Relaxed structures: AgHg2GaTe4

In AgHg2GaTe4, one Hg atom in 8 was replaced by Cu, Cd or Tl. All runs used one cell of 32 atoms, in which the atoms and the lattice relaxed.

Cu substituting for Hg in AgHg2GaTe4 (I-42m), 1 in 8, relaxed in r2SCAN:
{"group": "I-4", "cell": {"a": 9.028, "c": 25.31}, "sites": [["Ag", "8g", 0.2423, 0.7522, 0.6223], ["Cu", "2b", 0, 0, 0.5], ["Ga", "8g", 0.2447, 0.246, 0.6228], ["Hg", "2a", 0, 0, 0], ["Hg", "2c", 0, 0.5, 0.25], ["Hg", "2d", 0, 0.5, 0.75], ["Hg", "4e", 0, 0, 0.2466], ["Hg", "4f", 0, 0.5, 0.5047], ["Te", "8g", 0.0081, 0.7526, 0.316], ["Te", "8g", 0.0089, 0.253, 0.0661], ["Te", "8g", 0.0094, 0.7462, 0.8192], ["Te", "8g", 0.0105, 0.2301, 0.5605]]}

Cu substituting for Hg in AgHg2GaTe4 (I-42m), 1 in 8, relaxed in PBEsol:
{"group": "I-4", "cell": {"a": 8.92, "c": 25.175}, "sites": [["Ag", "8g", 0.2424, 0.7523, 0.6224], ["Cu", "2b", 0, 0, 0.5], ["Ga", "8g", 0.244, 0.2466, 0.6227], ["Hg", "2a", 0, 0, 0], ["Hg", "2c", 0, 0.5, 0.25], ["Hg", "2d", 0, 0.5, 0.75], ["Hg", "4e", 0, 0, 0.2468], ["Hg", "4f", 0, 0.5, 0.5042], ["Te", "8g", 0.0056, 0.7525, 0.3161], ["Te", "8g", 0.0062, 0.2529, 0.0661], ["Te", "8g", 0.0064, 0.7463, 0.8191], ["Te", "8g", 0.0074, 0.2298, 0.5602]]}

Cd substituting for Hg in AgHg2GaTe4 (I-42m), 1 in 8, relaxed in r2SCAN:
{"group": "I-4", "cell": {"a": 9.148, "c": 25.273}, "sites": [["Ag", "8g", 0.2489, 0.7503, 0.6248], ["Cd", "2b", 0, 0, 0.5], ["Ga", "8g", 0.2497, 0.2498, 0.1251], ["Hg", "2a", 0, 0, 0], ["Hg", "2c", 0, 0.5, 0.25], ["Hg", "2d", 0, 0.5, 0.75], ["Hg", "4e", 0, 0, 0.2499], ["Hg", "4f", 0, 0.5, 0.0002], ["Te", "8g", 0.0096, 0.2498, 0.0666], ["Te", "8g", 0.0097, 0.7499, 0.8166], ["Te", "8g", 0.01, 0.7501, 0.3165], ["Te", "8g", 0.0111, 0.2496, 0.5662]]}

Cd substituting for Hg in AgHg2GaTe4 (I-42m), 1 in 8, relaxed in PBEsol:
{"group": "I-4", "cell": {"a": 9.038, "c": 25.149}, "sites": [["Ag", "8g", 0.249, 0.7502, 0.6248], ["Cd", "2b", 0, 0, 0.5], ["Ga", "8g", 0.2497, 0.2499, 0.1251], ["Hg", "2a", 0, 0, 0], ["Hg", "2c", 0, 0.5, 0.25], ["Hg", "2d", 0, 0.5, 0.75], ["Hg", "4e", 0, 0, 0.2499], ["Hg", "4f", 0, 0.5, 0.0002], ["Te", "8g", 0.0067, 0.2498, 0.0666], ["Te", "8g", 0.0069, 0.75, 0.8166], ["Te", "8g", 0.0071, 0.7501, 0.3165], ["Te", "8g", 0.0082, 0.2496, 0.5662]]}

Tl substituting for Hg in AgHg2GaTe4 (I-42m), 1 in 8, relaxed in r2SCAN:
{"group": "I-4", "cell": {"a": 9.178, "c": 25.491}, "sites": [["Ag", "8g", 0.2484, 0.7503, 0.1257], ["Ga", "8g", 0.2438, 0.7533, 0.8731], ["Hg", "2a", 0, 0, 0], ["Hg", "2c", 0, 0.5, 0.25], ["Hg", "2d", 0, 0.5, 0.75], ["Hg", "4e", 0, 0, 0.2533], ["Hg", "4f", 0, 0.5, 0.0021], ["Te", "8g", 0.0067, 0.7539, 0.8141], ["Te", "8g", 0.01, 0.2482, 0.0668], ["Te", "8g", 0.0121, 0.7474, 0.3175], ["Te", "8g", 0.0122, 0.2638, 0.5704], ["Tl", "2b", 0, 0, 0.5]]}

Tl substituting for Hg in AgHg2GaTe4 (I-42m), 1 in 8, relaxed in PBEsol:
{"group": "I-4", "cell": {"a": 9.064, "c": 25.368}, "sites": [["Ag", "8g", 0.2484, 0.7498, 0.1255], ["Ga", "8g", 0.2446, 0.7535, 0.8731], ["Hg", "2a", 0, 0, 0], ["Hg", "2c", 0, 0.5, 0.25], ["Hg", "2d", 0, 0.5, 0.75], ["Hg", "4e", 0, 0, 0.2527], ["Hg", "4f", 0, 0.5, 0.002], ["Te", "8g", 0.0037, 0.7532, 0.8144], ["Te", "8g", 0.0072, 0.2483, 0.0667], ["Te", "8g", 0.0088, 0.7479, 0.3173], ["Te", "8g", 0.0094, 0.2631, 0.5702], ["Tl", "2b", 0, 0, 0.5]]}
